Relaxed surfaces of Pd19Pt2Au6O30 (Immm)

Miller indices refer to the conventional cell with roughly a = 29.8 Å, b = 9.2 Å, c = 5.3 Å. A slab's termination, or an adsorbate's site, needn't be the most stable one. Unless it was free, the lattice is the bulk crystal's, which may come from another functional.

A (100) slab (6 Au, 30 O, 19 Pd and 2 Pt atoms), relaxed in r2SCAN:
57
Lattice="5.3444 0 0 0 9.209 0 0 0 26.4553" pbc="T T F"
O 1.309 1.535 7.144
O 4.035 1.535 7.144
O 1.309 4.605 7.142
O 4.035 4.605 7.142
O 1.309 7.674 7.144
O 4.035 7.674 7.144
Au 0 0 7.216
Au 0 3.07 7.216
Au 0 6.139 7.216
Pd 2.672 1.534 8.612
Pd 2.672 4.605 8.609
Pd 2.672 7.675 8.612
Pd 0 0 10.193
O 1.336 1.534 10.16
O 4.008 1.534 10.16
Pd 0 3.07 10.199
O 1.337 4.605 10.157
O 4.007 4.605 10.157
Pd 0 6.139 10.199
O 1.336 7.675 10.16
O 4.008 7.675 10.16
Pd 2.672 1.539 11.685
Pd 2.672 4.605 11.681
Pd 2.672 7.67 11.685
Pd 0 0 13.228
O 1.326 1.54 13.228
O 4.018 1.54 13.228
Pt 0 3.063 13.228
O 1.315 4.605 13.228
O 4.029 4.605 13.228
Pt 0 6.146 13.228
O 1.326 7.669 13.228
O 4.018 7.669 13.228
Pd 2.672 1.539 14.77
Pd 2.672 4.605 14.774
Pd 2.672 7.67 14.77
Pd 0 0 16.262
O 1.336 1.534 16.295
O 4.008 1.534 16.295
Pd 0 3.07 16.256
O 1.337 4.605 16.298
O 4.007 4.605 16.298
Pd 0 6.139 16.256
O 1.336 7.675 16.295
O 4.008 7.675 16.295
Pd 2.672 1.534 17.844
Pd 2.672 4.605 17.846
Pd 2.672 7.675 17.844
Au 0 0 19.24
Au 0 3.07 19.239
Au 0 6.139 19.239
O 1.309 1.535 19.311
O 4.035 1.535 19.311
O 1.309 4.605 19.313
O 4.035 4.605 19.313
O 1.309 7.674 19.311
O 4.035 7.674 19.311
